Relaxed crystal structures

Y2FeSbO7 (Imma), relaxed in r2SCAN+U:
{"group": "Imma", "cell": {"a": 7.187, "b": 7.31, "c": 10.213}, "sites": [["Y", "4a", 0, 0, 0], ["Y", "4c", 0.25, 0.25, 0.25], ["Fe", "4d", 0.25, 0.25, 0.75], ["Sb", "4b", 0, 0, 0.5], ["O", "4e", 0, 0.25, 0.1268], ["O", "4e", 0, 0.25, 0.4219], ["O", "4e", 0, 0.25, 0.8377], ["O", "16j", 0.2037, 0.0354, 0.6256]]}

Fe2Mo3O12 (R-3), relaxed in r2SCAN+U:
{"group": "R-3", "cell": {"a": 9.155, "c": 24.028}, "sites": [["Fe", "6c", 0, 0, 0.1405], ["Fe", "6c", 0, 0, 0.3559], ["Mo", "18f", 0.2818, 0.0012, 0.2509], ["O", "18f", 0.1693, -0.0153, 0.1895], ["O", "18f", 0.2008, 0.0696, 0.3053], ["O", "18f", 0.1721, 0.1791, 0.0926], ["O", "18f", 0.07, -0.1369, 0.4004]]}

CuFe2Mo3O12 (P-1), relaxed in r2SCAN+U:
{"group": "P-1", "cell": {"a": 9.32, "b": 9.344, "c": 9.246, "alpha": 59.97, "beta": 61.86, "gamma": 61.09}, "sites": [["Cu", "2i", 0.1512, -0.1025, -0.0517], ["Fe", "2i", 0.1346, 0.1527, 0.1308], ["Fe", "2i", 0.3615, 0.3515, 0.3742], ["Mo", "2i", 0.5489, -0.0281, 0.2463], ["Mo", "2i", 0.2601, 0.5229, -0.0467], ["Mo", "2i", -0.0276, 0.2543, 0.5266], ["O", "2i", 0.3754, 0.04, 0.1767], ["O", "2i", 0.1937, 0.3779, -0.0485], ["O", "2i", -0.0078, 0.2744, 0.3206], ["O", "2i", 0.5142, 0.1254, 0.3259], ["O", "2i", 0.313, 0.4328, 0.1468], ["O", "2i", 0.1688, 0.2518, 0.5168], ["O", "2i", 0.2513, 0.0329, -0.0628], ["O", "2i", -0.0946, 0.2648, 0.0531], ["O", "2i", 0.0616, -0.0568, 0.3134], ["O", "2i", 0.4356, 0.237, 0.587], ["O", "2i", 0.5572, 0.4464, 0.2285], ["O", "2i", 0.203, 0.5695, 0.412]]}

Fe2CrV3O12 (P-1), relaxed in r2SCAN+U:
{"group": "P-1", "cell": {"a": 6.696, "b": 8.027, "c": 9.28, "alpha": 96.67, "beta": 106.51, "gamma": 101.51}, "sites": [["Cr", "2i", 0.7531, 0.6983, 0.4101], ["Fe", "2i", 0.4675, 0.8895, 0.2134], ["Fe", "2i", 0.9728, 0.3051, 0.0138], ["V", "2i", 0.0057, 0.9966, 0.2595], ["V", "2i", 0.2, 0.5998, 0.3467], ["V", "2i", 0.5244, 0.3012, 0.1301], ["O", "2i", 0.6486, 0.4888, 0.2516], ["O", "2i", 0.2561, 0.435, 0.4292], ["O", "2i", 0.0507, 0.6964, 0.4299], ["O", "2i", 0.1576, 0.0946, 0.4339], ["O", "2i", 0.4541, 0.738, 0.3646], ["O", "2i", 0.7628, 0.8616, 0.2638], ["O", "2i", 0.5313, 0.1296, 0.224], ["O", "2i", 0.1518, 0.8741, 0.1784], ["O", "2i", 0.3563, 0.7309, 0.018], ["O", "2i", 0.2662, 0.2957, 0.0406], ["O", "2i", 0.9477, 0.145, 0.1547], ["O", "2i", 0.0567, 0.5291, 0.1495]]}

TlFe(BO3)2 (R-3), relaxed in r2SCAN+U:
{"group": "R-3", "cell": {"a": 4.808, "c": 15.301}, "sites": [["Fe", "3a", 0, 0, 0], ["Tl", "3b", 0, 0, 0.5], ["B", "6c", 0, 0, 0.2562], ["O", "18f", 0.2993, 0.0286, 0.2553]]}

Co2Fe3(BO3)5 (C2/c), relaxed in r2SCAN+U:
{"group": "C2/c", "cell": {"a": 26.755, "b": 4.632, "c": 7.193, "beta": 91.53}, "sites": [["Fe", "4a", 0, 0, 0], ["Fe", "8f", 0.1009, 0.5001, 0.5984], ["Co", "8f", 0.2007, 0.0005, 0.1982], ["B", "4e", 0, 0.4995, 0.75], ["B", "8f", 0.101, 0.0019, 0.3488], ["B", "8f", 0.2008, 0.5037, 0.9492], ["O", "4e", 0, 0.7968, 0.75], ["O", "8f", 0.03, 0.351, 0.6304], ["O", "8f", 0.1004, 0.2986, 0.3483], ["O", "8f", 0.1313, 0.8546, 0.2287], ["O", "8f", 0.071, 0.8516, 0.4671], ["O", "8f", 0.2002, 0.8008, 0.9486], ["O", "8f", 0.2312, 0.357, 0.8295], ["O", "8f", 0.1707, 0.3537, 0.067]]}

Fe2W3O12 (R-3), relaxed in r2SCAN+U:
{"group": "R-3", "cell": {"a": 9.218, "c": 24.106}, "sites": [["Fe", "6c", 0, 0, 0.1404], ["Fe", "6c", 0, 0, 0.3563], ["W", "18f", 0.2811, 0.0009, 0.2508], ["O", "18f", 0.1658, -0.0193, 0.1896], ["O", "18f", 0.1993, 0.0671, 0.3058], ["O", "18f", 0.1744, 0.1757, 0.0932], ["O", "18f", 0.0661, -0.1386, 0.4006]]}
